Relaxed structures: SrSnO3/KTaO3 on LaAl0.25Sc0.75O3(001)

Each layer is strained to the substrate's lattice, and an alloy is one ordered cell. In a superlattice, the layers' middles were held while the interfaces relaxed.

Bulk KTaO3, strained in its (001) plane, started from a⁻a⁻c⁻ tilts (KTaO3), relaxed in r2SCAN:
{"group": "P4/mmm", "cell": {"a": 3.988, "c": 3.991}, "sites": [["K", "1d", 0.5, 0.5, 0.5], ["O", "1b", 0, 0, 0.5], ["O", "2f", 0, 0.5, 0], ["Ta", "1a", 0, 0, 0]]}

A superlattice of the two layers (11 K, 72 O, 13 Sn, 13 Sr and 11 Ta atoms), relaxed in r2SCAN:
120
Lattice="5.64 0 0 0 5.64 0 0 0 48.5676" pbc="T T T"
Ta 5.622 0.014 0.005
Sn 2.818 2.833 -0.002
O 0.061 0 1.975
K 2.824 0.014 1.995
O 2.764 2.823 2.036
K 5.634 2.835 1.996
Ta 0.007 0.014 4.005
O 1.405 1.409 4.015
O 4.235 1.407 3.977
Ta 2.818 2.834 3.978
O 1.408 4.238 4.017
O 4.236 4.236 3.978
K 2.822 0.005 5.986
O 5.631 0.002 5.988
O 2.828 2.821 5.992
K 5.639 2.824 5.986
Ta 0 0 7.981
O 1.41 1.41 7.981
O 4.23 1.41 7.982
Ta 2.82 2.82 7.981
O 1.41 4.23 7.981
O 4.23 4.23 7.982
O 0.001 0 9.976
K 2.82 0 9.976
K 0 2.82 9.976
O 2.819 2.82 9.976
Ta 0 0 11.972
O 1.41 1.41 11.972
O 4.23 1.41 11.971
Ta 2.82 2.82 11.972
O 1.41 4.23 11.972
O 4.23 4.23 11.971
K 2.82 0 13.967
O 5.639 0 13.967
K 0 2.82 13.967
O 2.821 2.82 13.967
Ta 0.002 0.002 15.957
O 1.407 1.413 15.953
O 4.229 1.413 15.97
Ta 2.818 2.822 15.958
O 1.408 4.233 15.953
O 4.229 4.232 15.971
K 2.819 0.008 17.934
K 0.003 2.827 17.948
O 0.024 0.003 17.955
O 2.783 2.821 17.953
O 4.214 1.406 19.91
O 4.198 4.259 19.911
Ta 0.001 0.023 19.956
O 1.43 1.385 20.022
Ta 2.84 2.848 19.956
O 1.418 4.25 20.013
O 2.93 2.804 21.897
O 5.489 5.625 21.899
Sr 2.825 0.072 22.012
K 0.01 2.852 21.991
O 1.675 4.464 23.824
O 1.25 1.563 23.86
Sn 2.816 2.807 24.009
Sn 0.025 5.613 24.007
O 4.021 1.172 24.133
O 4.424 4.029 24.228
Sr 5.632 2.681 26.035
Sr 2.839 5.517 26.022
O 0.289 0.041 26.057
O 2.532 2.86 26.056
O 3.992 1.166 27.852
O 4.481 3.98 27.858
Sn 2.829 2.819 28.1
Sn 5.637 5.636 28.1
O 1.179 1.639 28.341
O 1.649 4.461 28.341
Sr 2.794 0.15 30.134
O 3.157 2.756 30.145
Sr 0.029 2.969 30.133
O 5.306 5.577 30.145
O 1.184 1.635 31.922
O 1.636 4.455 31.922
Sn 0 0 32.186
Sn 2.82 2.82 32.186
O 4.004 1.185 32.45
O 4.456 4.005 32.45
O 0.341 0.062 34.234
Sr 5.612 2.668 34.234
O 2.479 2.882 34.234
Sr 2.848 5.488 34.234
O 4.004 1.185 36.017
O 4.456 4.005 36.017
Sn 0 0 36.282
Sn 2.82 2.82 36.282
O 1.184 1.635 36.546
O 1.636 4.455 36.546
Sr 2.792 0.152 38.329
O 3.161 2.758 38.329
Sr 0.028 2.972 38.329
O 5.299 5.578 38.329
O 1.179 1.638 40.127
O 1.64 4.458 40.126
Sn 2.824 2.819 40.372
Sn 5.635 5.638 40.372
O 3.998 1.178 40.635
O 4.461 3.998 40.634
O 0.307 0.048 42.421
Sr 5.619 2.672 42.428
O 2.514 2.871 42.424
Sr 2.839 5.492 42.427
O 3.97 1.136 44.286
O 4.488 3.961 44.291
Sn 2.806 2.804 44.471
Sn 0.012 5.625 44.468
O 1.134 1.668 44.674
O 1.677 4.488 44.681
Sr 2.834 0.054 46.548
O 3.044 2.781 46.511
Sr 5.624 2.872 46.548
O 5.446 5.621 46.536
O 1.42 1.356 48.359
O 1.353 4.233 48.353
O 4.216 4.304 48.545
O 4.303 1.437 48.55
